Relaxed structures from a DFT study of these cases:
- solid Ga(C5H13N3)H3 (C5H13N3 has SMILES CN(C)C(=N)N(C)C); molecular crystal, 4 formula units per primitive cell
- gaseous Ga(C5H13N3)H3 (C5H13N3 has SMILES CN(C)C(=N)N(C)C); 4 formula units per primitive cell

They can include metastable forms, forms that only their symmetry keeps from distorting, and reference structures, such as a clean host or a free molecule. Many lattices were held, and may come from another functional.

The crystal (Ga(C5H13N3)H3), relaxed in rev-vdW-DF2 with the lattice free:
{"group": "P2_1/c", "cell": {"a": 8.417, "b": 9.748, "c": 12.502, "beta": 116.6}, "sites": [["C", "4e", 0.0006, 0.6901, 0.6253], ["C", "4e", 0.089, 0.0532, 0.17], ["C", "4e", 0.224, 0.0848, 0.8229], ["C", "4e", 0.3075, 0.6307, 0.765], ["C", "4e", 0.3177, 0.2343, 0.9994], ["Ga", "4e", 0.2468, 0.6587, 0.0488], ["H", "4e", 0.0411, 0.5727, 0.4058], ["H", "4e", 0.0431, 0.1165, 0.4295], ["H", "4e", 0.093, 0.1027, 0.2507], ["H", "4e", 0.1074, 0.0669, 0.7369], ["H", "4e", 0.1531, 0.5506, 0.9431], ["H", "4e", 0.1929, 0.1004, 0.1511], ["H", "4e", 0.2744, 0.2265, 0.5645], ["H", "4e", 0.2847, 0.5148, 0.3623], ["H", "4e", 0.2852, 0.6975, 0.5057], ["H", "4e", 0.3149, 0.7397, 0.7882], ["H", "4e", 0.3223, 0.1452, 0.807], ["H", "4e", 0.3551, 0.5687, 0.8472], ["H", "4e", 0.3669, 0.1788, 0.4657], ["H", "4e", 0.3946, 0.6101, 0.722], ["H", "4e", 0.4089, 0.5969, 0.1625], ["H", "4e", 0.4289, 0.1622, 0.0447], ["N", "4e", 0.0495, 0.6937, 0.0933], ["N", "4e", 0.124, 0.5934, 0.6879], ["N", "4e", 0.173, 0.1622, 0.9029]]}

A free molecule (5 C, 1 Ga, 16 H and 3 N atoms), relaxed in rev-vdW-DF2:
25
pbc="F F F"
H 1.424 -0.848 1.509
H -2.074 0.595 -0.722
H -1.53 0.812 -2.416
H -1.358 2.146 -1.235
H 2.071 0.814 -1.309
H 1.001 1.348 -2.649
H 1.177 2.349 -1.169
H -0.958 -1.558 -1.751
H -0.944 -3.031 -0.744
H -2.394 -1.985 -0.771
H -0.627 -1.118 2.404
H -0.153 -2.712 1.723
H -1.868 -2.22 1.748
H 2.028 1.288 3.194
H 3.238 2.072 0.921
H 0.664 2.68 1.335
C 0.205 -0.232 0.105
N 0.014 0.579 -0.978
N -0.736 -1.217 0.31
N 1.234 -0.048 0.905
C -1.31 1.05 -1.361
C 1.129 1.317 -1.555
C -1.291 -1.984 -0.799
C -0.841 -1.85 1.615
Ga 1.9 1.752 1.69
